Relaxed crystal structures

AcMn7O12 (Im-3), relaxed in r2SCAN:
{"group": "Im-3", "cell": {"a": 7.498}, "sites": [["Mn", "6b", 0, 0.5, 0.5], ["Mn", "8c", 0.25, 0.25, 0.25], ["Ac", "2a", 0, 0, 0], ["O", "24g", 0, 0.1772, 0.3119]]}

MnCrO3 (Im-3), relaxed in r2SCAN:
{"group": "Im-3", "cell": {"a": 7.304}, "sites": [["Mn", "6b", 0, 0.5, 0.5], ["Cr", "8c", 0.25, 0.25, 0.25], ["Mn", "2a", 0, 0, 0], ["O", "24g", 0, 0.1773, 0.3082]]}
